Relaxed structures from a DFT study of gaseous CrOF3; name: trifluorooxochromium

They can include metastable forms and fragments. An ion may have rearranged or come apart. Learned potentials proposed many of the starting structures.

The neutral form of CrOF3 (1 Cr, 3 F and 1 O atoms, doublet), relaxed in ωB97X-D3(BJ):
5
pbc="F F F"
Cr 0.044 0.036 -0.099
O -0.161 1.306 -0.899
F -0.877 0.253 1.331
F 1.634 -0.232 0.465
F -0.64 -1.364 -0.798

The cation of CrOF3 (1 Cr, 3 F and 1 O atoms, charge +1, singlet), relaxed in ωB97X-D3(BJ):
5
pbc="F F F"
Cr 0 0 -0.001
O 0.004 1.13 -0.969
F -0.921 0.447 1.278
F 1.551 -0.272 0.453
F -0.634 -1.305 -0.761

The anion of CrOF3 (1 Cr, 3 F and 1 O atoms, charge -1, triplet), relaxed in ωB97X-D3(BJ):
5
pbc="F F F"
Cr 0.003 0.106 -0.093
O 0.027 1.283 -1.131
F -0.974 0.427 1.397
F 1.625 -0.37 0.553
F -0.681 -1.445 -0.726
